Relaxed structures from a DFT study of Hg on Al's site in AlN (P63mc)

They can include metastable forms and reference structures, such as a clean host or a free molecule. Learned potentials proposed many of the starting structures, and made any amorphous part.

A periodic cell (Al149HgN150, charge +1, net moment 2 μB), relaxed in HSE06:
300
Lattice="15.5237 0 0 -7.7618 13.4439 0 0 0 14.9044" pbc="T T T"
Al 9.256 1.874 0.012
Al 12.446 1.859 0.007
Al -1.542 4.499 0
Al 7.744 4.503 0.001
Al 6.219 7.145 0.001
Al -0.002 7.157 0
Al 1.552 9.782 0.021
Al 4.698 9.769 0.012
Al -6.189 12.549 0
Al 6.28 12.54 0.007
Al -3.118 12.554 0
Al -0.068 12.587 0.021
N -0.006 1.79 1.895
N 3.101 1.793 1.895
N 6.207 1.793 1.897
N 9.305 1.806 1.905
N 12.416 1.799 1.9
N -1.55 4.485 1.897
N 1.55 4.479 1.895
N 4.652 4.479 1.896
N 7.754 4.486 1.9
N 10.865 4.484 1.896
N -3.102 7.173 1.895
N 0.002 7.17 1.896
N 3.104 7.169 1.897
N 6.209 7.162 1.9
N 9.314 7.171 1.896
N 4.663 9.845 1.905
N -4.654 9.861 1.895
N -1.547 9.863 1.897
N 1.556 9.856 1.903
N 7.763 9.857 1.896
N -6.206 12.549 1.897
N 6.213 12.543 1.9
N -3.105 12.551 1.896
N -0.002 12.554 1.903
N 3.106 12.549 2.162
Al 1.551 0.897 2.484
Al 4.652 0.899 2.485
Al 7.755 0.907 2.5
Al 13.971 0.897 2.491
Al 10.859 0.971 2.533
Al -0.001 3.585 2.484
Al 3.101 3.584 2.484
Al 6.204 3.588 2.486
Al 9.307 3.606 2.492
Al 12.421 3.602 2.489
Al -1.553 6.277 2.486
Al 1.552 6.269 2.485
Al 4.656 6.269 2.486
Al 7.763 6.276 2.488
Al 10.867 6.28 2.482
Al 6.223 8.947 2.492
Al -3.105 8.963 2.483
Al -0.008 8.953 2.491
Al 3.11 8.952 2.5
Al 9.319 8.962 2.482
Al 1.496 11.619 2.532
Al 4.717 11.609 2.533
Al 7.777 11.646 2.489
Al -4.656 11.651 2.486
Al -1.565 11.651 2.491
N 1.55 0.896 4.38
N 4.655 0.897 4.38
N 7.761 0.898 4.391
N 10.864 0.908 4.413
N 13.968 0.895 4.386
N -0.002 3.584 4.38
N 3.102 3.585 4.38
N 6.208 3.586 4.381
N 9.313 3.589 4.386
N 12.419 3.587 4.383
N -1.552 6.276 4.381
N 1.551 6.273 4.38
N 4.656 6.273 4.381
N 7.763 6.275 4.382
N 10.868 6.276 4.379
N -3.103 8.965 4.379
N 0.001 8.963 4.384
N 3.105 8.962 4.392
N 6.211 8.961 4.386
N 9.316 8.964 4.379
N 1.544 11.648 4.411
N 4.665 11.645 4.413
N -4.656 11.652 4.381
N -1.552 11.654 4.384
N 7.763 11.651 4.383
Al 0.002 1.794 4.969
Al 3.102 1.793 4.968
Al 6.202 1.797 4.97
Al 9.303 1.804 4.987
Al 12.428 1.802 4.985
Al -1.55 4.485 4.969
Al 1.551 4.48 4.968
Al 4.654 4.48 4.968
Al 7.757 4.485 4.97
Al 10.866 4.487 4.97
Al -3.105 7.172 4.967
Al 0 7.167 4.97
Al 3.104 7.163 4.971
Al 6.21 7.166 4.97
Al 9.316 7.172 4.968
Al 1.551 9.847 4.988
Al 4.661 9.845 4.987
Al -4.656 9.859 4.967
Al -1.554 9.859 4.971
Al 7.766 9.857 4.97
Al -6.206 12.549 4.969
Al 3.106 12.549 4.984
Al -3.108 12.55 4.97
Al -0.011 12.553 4.988
Al 6.222 12.551 4.985
N 0 1.793 6.864
N 3.102 1.793 6.864
N 6.205 1.794 6.864
N 9.312 1.796 6.877
N 12.42 1.795 6.877
N -1.552 4.483 6.864
N 1.551 4.481 6.864
N 4.654 4.481 6.864
N 7.759 4.483 6.864
N 10.867 4.485 6.864
N -3.105 7.172 6.864
N 0 7.17 6.865
N 3.103 7.166 6.864
N 6.208 7.168 6.864
N 9.315 7.171 6.864
N -4.656 9.86 6.864
N -1.553 9.859 6.865
N 1.552 9.859 6.879
N 4.658 9.856 6.878
N 7.764 9.859 6.864
N -6.209 12.548 6.864
N -3.106 12.549 6.865
N -0.001 12.549 6.878
N 3.105 12.549 6.879
N 6.211 12.548 6.877
Al 7.763 6.275 7.45
Al 1.552 0.897 7.451
Al 4.653 0.898 7.451
Al 7.754 0.902 7.452
Al 10.866 0.9 7.459
Al 13.976 0.9 7.454
Al 0 3.586 7.451
Al 3.103 3.585 7.451
Al 6.206 3.587 7.45
Al 9.313 3.595 7.451
Al 12.419 3.593 7.453
Al -1.554 6.275 7.45
Al 1.551 6.271 7.451
Al 4.657 6.271 7.451
Al 10.867 6.277 7.451
Al -3.106 8.963 7.451
Al -0.006 8.959 7.452
Al 3.105 8.954 7.452
Al 6.216 8.958 7.451
Al 9.317 8.962 7.451
Al -1.559 11.65 7.453
Al 7.768 11.648 7.453
Al -4.657 11.651 7.45
Al 1.552 11.652 7.461
Al 4.659 11.65 7.459
N 1.55 0.896 9.348
N 4.654 0.897 9.348
N 7.754 0.901 9.343
N 13.973 0.898 9.348
N -0.002 3.585 9.348
N 3.102 3.584 9.348
N 6.207 3.587 9.347
N 9.313 3.594 9.344
N 12.418 3.592 9.347
N -1.553 6.275 9.347
N 1.551 6.272 9.348
N 4.656 6.272 9.347
N 7.763 6.275 9.345
N 10.867 6.277 9.348
N -3.105 8.964 9.348
N -0.004 8.96 9.347
N 3.104 8.954 9.343
N 6.216 8.958 9.344
N 9.316 8.963 9.348
N 7.767 11.648 9.347
N -4.657 11.651 9.347
N -1.557 11.65 9.347
N 10.865 0.899 9.362
N 4.658 11.65 9.362
N 1.554 11.653 9.367
Al 0.002 1.795 9.936
Al 3.102 1.793 9.933
Al 6.201 1.797 9.933
Al 9.301 1.805 9.917
Al 12.426 1.803 9.923
Al -1.551 4.485 9.932
Al 1.551 4.48 9.933
Al 4.654 4.48 9.933
Al 7.757 4.486 9.93
Al 10.865 4.487 9.933
Al -3.105 7.172 9.933
Al -0.001 7.167 9.932
Al 3.104 7.162 9.933
Al 6.21 7.165 9.93
Al 9.314 7.171 9.933
Al 1.552 9.845 9.917
Al 4.661 9.842 9.917
Al -4.657 9.859 9.933
Al -1.555 9.858 9.933
Al 7.765 9.856 9.934
Al -6.206 12.548 9.932
Al -3.109 12.55 9.932
Al -0.013 12.556 9.917
Al 3.11 12.552 9.932
Al 6.221 12.55 9.923
N -0.002 1.792 11.835
N 3.1 1.793 11.832
N 6.201 1.797 11.832
N 9.289 1.811 11.807
N 12.429 1.806 11.819
N -1.55 4.486 11.829
N 1.55 4.479 11.832
N 4.652 4.479 11.83
N 7.753 4.486 11.826
N 10.864 4.485 11.833
N -3.104 7.173 11.831
N 0.001 7.168 11.83
N 3.103 7.162 11.832
N 6.209 7.161 11.826
N 9.314 7.171 11.831
N 1.556 9.843 11.814
N 4.66 9.83 11.807
N -4.655 9.86 11.831
N -1.549 9.862 11.833
N 7.762 9.856 11.833
N -6.205 12.549 11.829
N -3.107 12.551 11.83
N -0.013 12.56 11.814
N 6.225 12.551 11.819
N 3.114 12.554 11.868
Al 1.528 11.638 12.328
Al 1.552 0.896 12.416
Al 4.651 0.899 12.415
Al 7.752 0.908 12.407
Al 13.971 0.897 12.411
Al 10.853 0.953 12.36
Al -0.002 3.586 12.416
Al 3.101 3.584 12.416
Al 6.204 3.59 12.415
Al 9.303 3.602 12.415
Al 12.422 3.6 12.413
Al -1.553 6.277 12.414
Al 1.55 6.268 12.415
Al 4.658 6.268 12.415
Al 7.762 6.275 12.415
Al 10.867 6.279 12.417
Al 3.109 8.95 12.407
Al 6.218 8.946 12.414
Al -3.104 8.964 12.417
Al -0.002 8.956 12.409
Al 9.318 8.961 12.417
Al 4.698 11.612 12.36
Al 7.776 11.647 12.413
Al -4.656 11.651 12.414
Al -1.56 11.654 12.409
N 10.827 1.183 14.242
N 1.333 11.526 14.232
N 4.884 11.475 14.243
N 1.549 0.895 14.317
N 4.651 0.898 14.316
N 7.753 0.911 14.315
N 13.956 0.888 14.319
N -0.004 3.584 14.317
N 3.1 3.583 14.315
N 6.203 3.591 14.316
N 9.288 3.638 14.313
N 12.431 3.627 14.312
N -1.551 6.282 14.313
N 1.55 6.269 14.316
N 4.658 6.267 14.316
N 7.765 6.277 14.313
N 10.869 6.285 14.315
N -0.007 8.949 14.312
N 3.112 8.949 14.315
N 6.241 8.915 14.313
N -3.101 8.966 14.315
N 9.324 8.961 14.315
N -4.65 11.65 14.313
N 7.803 11.642 14.312
N -1.569 11.653 14.312
Hg 3.224 12.618 14.819
Al 0 1.793 14.901
Al 3.099 1.795 14.902
Al 6.191 1.806 14.902
Al 1.551 4.476 14.902
Al 4.649 4.478 14.903
Al 10.86 4.499 14.899
Al 3.106 7.149 14.902
Al -3.104 7.175 14.901
Al 9.316 7.172 14.901
Al 7.773 9.846 14.899
Al -4.653 9.858 14.901
Al -1.555 9.858 14.902

A periodic cell (Al149HgN150, net moment 1 μB), relaxed in HSE06:
300
Lattice="15.5237 0 0 -7.7618 13.4439 0 0 0 14.9044" pbc="T T T"
Al 3.104 1.797 -0.001
Al 9.287 1.844 -0.001
Al 12.445 1.844 -0.001
Al -1.541 4.496 0.001
Al 1.555 4.48 -0.001
Al 4.653 4.48 -0.001
Al 7.749 4.496 0.001
Al -0.007 7.152 0.001
Al 6.215 7.152 0.001
Al 1.521 9.811 -0.001
Al 4.687 9.811 -0.001
Al -0.058 12.546 -0.001
Al 6.266 12.546 -0.001
Al -6.191 12.551 0.001
Al -3.124 12.551 0.001
N 0 1.793 1.898
N 3.104 1.795 1.898
N 6.208 1.793 1.898
N 9.308 1.802 1.903
N 12.424 1.802 1.903
N -1.547 4.485 1.901
N 1.554 4.48 1.898
N 4.654 4.48 1.898
N 7.755 4.485 1.901
N 10.866 4.482 1.897
N -3.104 7.17 1.897
N -0.001 7.163 1.901
N 3.104 7.169 1.898
N 6.209 7.163 1.901
N 9.312 7.17 1.897
N 1.547 9.849 1.903
N 4.661 9.85 1.903
N -4.658 9.86 1.897
N -1.554 9.859 1.897
N 7.762 9.859 1.897
N -0.012 12.548 1.903
N 6.22 12.548 1.903
N -6.204 12.551 1.901
N -3.112 12.551 1.901
N 3.104 12.548 2.19
Al 1.554 0.899 2.484
Al 4.654 0.899 2.484
Al 7.758 0.898 2.488
Al 13.974 0.898 2.488
Al 10.866 0.966 2.521
Al 0.002 3.586 2.484
Al 3.104 3.585 2.485
Al 6.206 3.586 2.484
Al 9.308 3.598 2.485
Al 12.423 3.598 2.485
Al -1.554 6.275 2.487
Al 1.552 6.271 2.484
Al 4.656 6.271 2.484
Al 7.762 6.275 2.487
Al 10.866 6.276 2.481
Al -3.107 8.962 2.481
Al -0.009 8.952 2.485
Al 3.104 8.959 2.488
Al 6.217 8.952 2.485
Al 9.315 8.962 2.481
Al -1.567 11.65 2.485
Al 1.492 11.617 2.521
Al 4.716 11.617 2.521
Al 7.775 11.65 2.485
Al -4.658 11.651 2.487
N 1.552 0.897 4.382
N 4.656 0.897 4.382
N 7.761 0.897 4.386
N 10.866 0.911 4.409
N 13.971 0.897 4.386
N 0 3.586 4.382
N 3.104 3.585 4.382
N 6.208 3.586 4.382
N 9.312 3.588 4.383
N 12.419 3.588 4.383
N -1.554 6.275 4.383
N 1.552 6.273 4.382
N 4.656 6.273 4.382
N 7.762 6.275 4.383
N 10.866 6.275 4.38
N -3.106 8.962 4.38
N -0.003 8.96 4.383
N 3.104 8.962 4.386
N 6.211 8.96 4.383
N 9.314 8.962 4.38
N 1.539 11.645 4.409
N 4.669 11.645 4.409
N -4.658 11.65 4.383
N -1.556 11.651 4.383
N 7.764 11.651 4.383
Al 0.003 1.795 4.968
Al 3.104 1.794 4.968
Al 6.205 1.795 4.968
Al 9.305 1.801 4.981
Al 12.427 1.801 4.981
Al -1.551 4.484 4.968
Al 1.552 4.481 4.968
Al 4.656 4.481 4.968
Al 7.759 4.484 4.968
Al 10.866 4.485 4.968
Al -3.107 7.171 4.968
Al -0.001 7.167 4.968
Al 3.104 7.166 4.968
Al 6.209 7.167 4.968
Al 9.315 7.171 4.968
Al 1.549 9.848 4.981
Al 4.659 9.848 4.981
Al -4.658 9.858 4.968
Al -1.556 9.858 4.968
Al 7.764 9.858 4.968
Al -6.207 12.549 4.968
Al -3.108 12.549 4.968
Al 3.104 12.548 4.971
Al -0.012 12.551 4.981
Al 6.22 12.551 4.981
N 0.002 1.794 6.863
N 3.104 1.793 6.865
N 6.206 1.794 6.863
N 9.312 1.795 6.873
N 12.42 1.795 6.873
N -1.552 4.482 6.864
N 1.552 4.481 6.865
N 4.656 4.481 6.865
N 7.76 4.482 6.864
N 10.866 4.484 6.863
N -3.106 7.171 6.865
N -0.001 7.169 6.864
N 3.104 7.168 6.863
N 6.209 7.169 6.864
N 9.314 7.171 6.865
N -4.658 9.859 6.865
N -1.555 9.858 6.863
N 1.551 9.857 6.873
N 4.657 9.857 6.873
N 7.763 9.858 6.863
N -6.209 12.549 6.864
N -3.107 12.549 6.864
N -0.004 12.548 6.873
N 3.104 12.548 6.868
N 6.212 12.548 6.873
Al 1.553 0.897 7.451
Al 4.655 0.897 7.451
Al 7.756 0.899 7.452
Al 10.866 0.896 7.456
Al 13.976 0.899 7.452
Al 0 3.586 7.451
Al 3.104 3.585 7.452
Al 6.208 3.586 7.451
Al 9.313 3.591 7.452
Al 12.418 3.591 7.452
Al -1.554 6.274 7.451
Al 1.552 6.273 7.451
Al 4.656 6.273 7.451
Al 7.762 6.274 7.451
Al 10.866 6.275 7.453
Al -3.106 8.962 7.453
Al -0.005 8.96 7.452
Al 3.104 8.957 7.452
Al 6.213 8.96 7.452
Al 9.315 8.962 7.453
Al -1.558 11.649 7.452
Al 7.766 11.649 7.452
Al -4.658 11.651 7.451
Al 1.552 11.652 7.456
Al 4.656 11.652 7.456
N 1.553 0.897 9.347
N 4.655 0.897 9.347
N 7.756 0.9 9.342
N 13.976 0.9 9.342
N 0 3.586 9.347
N 3.104 3.585 9.348
N 6.208 3.586 9.347
N 9.314 3.591 9.345
N 12.418 3.591 9.345
N -1.554 6.275 9.347
N 1.552 6.273 9.347
N 4.656 6.273 9.347
N 7.762 6.275 9.347
N 10.866 6.275 9.349
N -3.106 8.963 9.349
N -0.006 8.96 9.345
N 3.104 8.957 9.342
N 6.214 8.96 9.345
N 9.314 8.963 9.349
N -1.558 11.649 9.345
N 7.766 11.649 9.345
N -4.658 11.651 9.347
N 10.866 0.896 9.355
N 1.552 11.652 9.355
N 4.656 11.652 9.355
Al 0.002 1.794 9.936
Al 3.104 1.793 9.935
Al 6.206 1.794 9.936
Al 9.306 1.798 9.925
Al 12.426 1.798 9.925
Al -1.552 4.483 9.934
Al 1.552 4.481 9.935
Al 4.656 4.481 9.935
Al 7.76 4.483 9.934
Al 10.866 4.483 9.937
Al -3.105 7.17 9.936
Al -0.001 7.168 9.934
Al 3.104 7.167 9.936
Al 6.209 7.168 9.934
Al 9.313 7.17 9.936
Al -4.658 9.859 9.936
Al -1.554 9.859 9.937
Al 1.55 9.85 9.925
Al 4.658 9.85 9.925
Al 7.762 9.859 9.937
Al -6.208 12.548 9.934
Al -3.108 12.548 9.934
Al 3.104 12.548 9.947
Al -0.009 12.551 9.925
Al 6.217 12.551 9.925
N 0.004 1.796 11.833
N 3.104 1.794 11.832
N 6.204 1.796 11.833
N 9.297 1.805 11.812
N 12.435 1.805 11.812
N -1.548 4.485 11.829
N 1.553 4.481 11.832
N 4.655 4.481 11.832
N 7.756 4.485 11.829
N 10.866 4.482 11.835
N -3.105 7.17 11.833
N -0.001 7.165 11.829
N 3.104 7.165 11.833
N 6.209 7.165 11.829
N 9.313 7.17 11.833
N 1.55 9.839 11.812
N 4.658 9.839 11.812
N -4.658 9.859 11.833
N -1.553 9.859 11.835
N 7.761 9.859 11.835
N -6.205 12.55 11.829
N -3.111 12.55 11.829
N -0.019 12.557 11.812
N 6.227 12.557 11.812
N 3.104 12.548 11.866
Al 1.554 0.897 12.418
Al 4.654 0.897 12.418
Al 7.758 0.898 12.413
Al 10.866 0.941 12.391
Al 13.974 0.898 12.414
Al 0.001 3.587 12.418
Al 3.104 3.585 12.418
Al 6.207 3.587 12.418
Al 9.307 3.592 12.421
Al 12.424 3.592 12.421
Al -1.553 6.274 12.419
Al 1.551 6.272 12.418
Al 4.657 6.272 12.418
Al 7.761 6.274 12.419
Al 10.866 6.275 12.421
Al -3.106 8.962 12.421
Al -0.004 8.954 12.421
Al 3.104 8.959 12.414
Al 6.212 8.954 12.421
Al 9.314 8.962 12.421
Al 1.513 11.629 12.391
Al 4.695 11.629 12.391
Al -4.658 11.652 12.419
Al -1.562 11.654 12.421
Al 7.77 11.654 12.421
N 10.866 1.18 14.246
N 1.306 11.51 14.246
N 4.902 11.51 14.247
N 1.556 0.9 14.318
N 4.652 0.899 14.318
N 7.756 0.899 14.317
N 13.975 0.899 14.317
N 0.004 3.588 14.318
N 3.104 3.585 14.316
N 6.204 3.588 14.318
N 9.289 3.628 14.317
N 12.442 3.628 14.317
N -1.554 6.275 14.316
N 1.552 6.269 14.318
N 4.656 6.269 14.318
N 7.762 6.275 14.316
N 10.866 6.28 14.318
N -0.026 8.921 14.317
N 6.234 8.921 14.317
N -3.11 8.96 14.318
N 3.104 8.957 14.317
N 9.318 8.96 14.318
N -4.658 11.651 14.316
N -1.602 11.651 14.317
N 7.81 11.651 14.317
Hg 3.104 12.548 14.831
Al 0.005 1.796 14.901
Al 6.203 1.796 14.901
Al 10.866 4.487 14.898
Al -3.105 7.17 14.901
Al 3.104 7.164 14.901
Al 9.313 7.17 14.901
Al -4.658 9.859 14.901
Al -1.558 9.856 14.898
Al 7.766 9.856 14.898

A periodic cell (Al149HgN150, charge -1), relaxed in HSE06:
300
Lattice="15.5237 0 0 -7.7618 13.4439 0 0 0 14.9044" pbc="T T T"
Al -0.002 1.792 -0.001
Al 3.104 1.796 0.002
Al 6.21 1.792 -0.001
Al -1.543 4.492 0.004
Al 1.555 4.48 0.002
Al 4.654 4.48 0.002
Al 7.752 4.492 0.004
Al -3.105 7.17 0
Al -0.005 7.157 0.004
Al 3.104 7.172 -0.001
Al 6.213 7.157 0.004
Al 9.313 7.17 0
Al -4.658 9.86 0
Al -6.196 12.551 0.004
Al -3.119 12.551 0.004
Hg 3.104 12.548 0.06
N -0.002 1.792 1.901
N 3.104 1.795 1.901
N 6.21 1.792 1.901
N 9.314 1.799 1.906
N 12.418 1.799 1.906
N -1.548 4.485 1.904
N 1.553 4.481 1.901
N 4.655 4.481 1.901
N 7.756 4.485 1.904
N 10.866 4.483 1.899
N -3.105 7.17 1.9
N -0.001 7.165 1.904
N 3.104 7.172 1.901
N 6.209 7.165 1.904
N 9.313 7.17 1.9
N -4.658 9.86 1.9
N -1.554 9.859 1.899
N 1.547 9.857 1.906
N 4.662 9.857 1.906
N 7.762 9.859 1.899
N -0.005 12.545 1.906
N 6.213 12.545 1.906
N -6.205 12.551 1.904
N -3.11 12.551 1.904
N 3.104 12.548 2.272
Al 1.551 0.898 2.485
Al 4.657 0.898 2.485
Al 7.768 0.893 2.486
Al 10.866 0.922 2.544
Al 13.964 0.893 2.486
Al 0 3.584 2.485
Al 3.104 3.585 2.486
Al 6.208 3.584 2.485
Al 9.312 3.588 2.485
Al 12.42 3.588 2.485
Al -1.553 6.274 2.488
Al 1.553 6.274 2.485
Al 4.655 6.274 2.485
Al 7.761 6.274 2.488
Al 10.866 6.274 2.482
Al -3.105 8.963 2.482
Al -0.002 8.96 2.485
Al 3.104 8.971 2.486
Al 6.21 8.96 2.485
Al 9.313 8.963 2.482
Al 1.53 11.639 2.544
Al 4.678 11.639 2.544
Al -4.658 11.652 2.488
Al -1.556 11.652 2.485
Al 7.765 11.652 2.485
N 1.554 0.898 4.383
N 4.655 0.898 4.383
N 7.76 0.897 4.389
N 10.866 0.941 4.439
N 13.972 0.897 4.389
N 0.001 3.587 4.383
N 3.104 3.585 4.384
N 6.207 3.587 4.383
N 9.31 3.594 4.385
N 12.422 3.594 4.385
N -1.554 6.275 4.385
N 1.552 6.272 4.383
N 4.657 6.272 4.383
N 7.763 6.275 4.385
N 10.866 6.276 4.382
N -3.107 8.962 4.382
N -0.006 8.955 4.385
N 3.104 8.962 4.389
N 6.214 8.955 4.385
N 9.315 8.962 4.382
N 1.513 11.63 4.439
N 4.695 11.63 4.439
N -4.658 11.65 4.385
N -1.563 11.651 4.385
N 7.771 11.651 4.385
Al 3.104 12.548 4.914
Al 0.001 1.794 4.967
Al 3.104 1.794 4.969
Al 6.208 1.794 4.967
Al 9.306 1.805 4.985
Al 12.426 1.805 4.985
Al -1.551 4.484 4.969
Al 1.552 4.481 4.969
Al 4.656 4.481 4.969
Al 7.759 4.484 4.969
Al 10.866 4.484 4.967
Al -3.106 7.171 4.968
Al -0.002 7.167 4.969
Al 3.104 7.169 4.967
Al 6.21 7.167 4.969
Al 9.314 7.171 4.968
Al 1.545 9.847 4.985
Al 4.664 9.847 4.985
Al -4.658 9.858 4.968
Al -1.555 9.858 4.967
Al 7.763 9.858 4.967
Al -6.207 12.549 4.969
Al -3.109 12.549 4.969
Al -0.015 12.548 4.985
Al 6.223 12.548 4.985
N 3.104 12.548 6.843
N 0.005 1.796 6.863
N 3.104 1.794 6.867
N 6.203 1.796 6.863
N 9.305 1.801 6.877
N 12.427 1.801 6.877
N -1.55 4.484 6.866
N 1.553 4.481 6.867
N 4.656 4.481 6.867
N 7.758 4.484 6.866
N 10.866 4.485 6.864
N -3.106 7.171 6.867
N -0.001 7.167 6.866
N 3.104 7.164 6.863
N 6.209 7.167 6.866
N 9.314 7.171 6.867
N 1.549 9.848 6.877
N 4.659 9.848 6.877
N -4.658 9.859 6.867
N -1.556 9.858 6.864
N 7.764 9.858 6.864
N -6.207 12.549 6.866
N -3.109 12.549 6.866
N -0.012 12.552 6.877
N 6.22 12.552 6.877
Al 10.866 0.893 7.434
Al 1.555 11.654 7.434
Al 4.653 11.654 7.434
Al 1.553 0.897 7.453
Al 4.656 0.897 7.453
Al 7.754 0.901 7.452
Al 13.977 0.901 7.452
Al 0 3.586 7.453
Al 3.104 3.585 7.454
Al 6.208 3.586 7.453
Al 9.313 3.591 7.454
Al 12.419 3.591 7.454
Al -1.553 6.274 7.454
Al 1.552 6.273 7.453
Al 4.657 6.273 7.453
Al 7.761 6.274 7.454
Al 10.866 6.275 7.455
Al -3.106 8.963 7.455
Al -0.005 8.96 7.454
Al 3.104 8.955 7.452
Al 6.213 8.96 7.454
Al 9.314 8.963 7.455
Al -1.558 11.65 7.454
Al 7.767 11.65 7.454
Al -4.658 11.652 7.454
N 1.553 0.897 9.349
N 4.655 0.897 9.349
N 7.753 0.902 9.339
N 10.866 0.898 9.335
N 13.979 0.902 9.339
N 0 3.587 9.349
N 6.208 3.587 9.349
N 9.314 3.594 9.345
N 12.418 3.594 9.345
N -1.554 6.275 9.35
N 1.551 6.273 9.349
N 4.657 6.273 9.349
N 7.762 6.275 9.35
N -0.008 8.959 9.345
N 3.104 8.953 9.339
N 6.216 8.959 9.345
N -1.561 11.647 9.345
N 7.769 11.647 9.345
N -4.658 11.651 9.35
N 1.55 11.651 9.335
N 4.658 11.651 9.335
N 3.104 3.585 9.351
N 10.866 6.276 9.352
N -3.107 8.962 9.352
N 9.315 8.962 9.352
Al 0 1.793 9.939
Al 3.104 1.793 9.938
Al 6.208 1.793 9.939
Al 9.309 1.795 9.918
Al 12.423 1.795 9.918
Al -1.553 4.482 9.938
Al 1.551 4.482 9.938
Al 4.657 4.482 9.938
Al 7.761 4.482 9.938
Al 10.866 4.482 9.94
Al -3.105 7.17 9.94
Al -0.001 7.17 9.938
Al 3.104 7.17 9.939
Al 6.209 7.17 9.938
Al 9.313 7.17 9.94
Al -4.658 9.86 9.94
Al -1.553 9.859 9.94
Al 1.552 9.854 9.918
Al 4.656 9.854 9.918
Al 7.761 9.859 9.94
Al -6.21 12.548 9.938
Al -3.106 12.548 9.938
Al 3.104 12.548 9.929
Al -0.005 12.551 9.918
Al 6.213 12.551 9.918
N 0.005 1.796 11.835
N 3.104 1.794 11.835
N 6.204 1.796 11.835
N 9.296 1.803 11.8
N 12.436 1.803 11.8
N -1.549 4.484 11.832
N 1.553 4.481 11.835
N 4.656 4.481 11.835
N 7.758 4.484 11.832
N 10.866 4.481 11.837
N -3.105 7.171 11.836
N -0.001 7.166 11.832
N 3.104 7.165 11.835
N 6.209 7.166 11.832
N 9.314 7.171 11.836
N 1.552 9.839 11.8
N 4.656 9.839 11.8
N -4.658 9.859 11.836
N -1.552 9.86 11.837
N 7.76 9.86 11.837
N -6.206 12.55 11.832
N -3.109 12.55 11.832
N 3.104 12.548 11.823
N -0.018 12.558 11.8
N 6.226 12.558 11.8
Al 1.552 0.896 12.422
Al 4.656 0.896 12.422
Al 7.764 0.895 12.412
Al 10.866 0.923 12.391
Al 13.968 0.895 12.412
Al -0.001 3.586 12.422
Al 3.104 3.585 12.421
Al 6.209 3.586 12.422
Al 9.31 3.582 12.424
Al 12.422 3.582 12.424
Al -1.552 6.274 12.423
Al 1.551 6.274 12.422
Al 4.657 6.274 12.422
Al 7.76 6.274 12.423
Al 10.866 6.273 12.425
Al -3.104 8.964 12.425
Al 0.004 8.962 12.424
Al 3.104 8.967 12.412
Al 6.204 8.962 12.424
Al 9.312 8.964 12.425
Al 1.529 11.639 12.391
Al 4.679 11.639 12.391
Al -4.658 11.653 12.423
Al -1.552 11.657 12.424
Al 7.76 11.657 12.424
N 10.866 1.173 14.215
N 1.313 11.514 14.215
N 4.896 11.514 14.215
N 1.556 0.901 14.321
N 4.652 0.901 14.321
N 7.757 0.899 14.315
N 13.974 0.899 14.315
N 0.005 3.587 14.321
N 3.104 3.585 14.319
N 6.203 3.587 14.321
N 9.289 3.625 14.32
N 12.443 3.625 14.32
N -1.553 6.274 14.32
N 1.553 6.269 14.321
N 4.655 6.269 14.321
N 7.761 6.274 14.32
N 10.866 6.279 14.321
N -0.022 8.922 14.32
N 6.23 8.922 14.32
N -3.109 8.961 14.321
N 3.104 8.959 14.315
N 9.317 8.961 14.321
N -4.658 11.652 14.32
N -1.599 11.654 14.32
N 7.807 11.654 14.32
Al 9.306 1.827 14.902
Al 12.426 1.827 14.902
Al 10.866 4.481 14.899
Al 1.526 9.836 14.902
Al 4.682 9.836 14.902
Al -1.552 9.86 14.899
Al 7.76 9.86 14.899
Al -0.034 12.538 14.902
Al 6.242 12.538 14.901
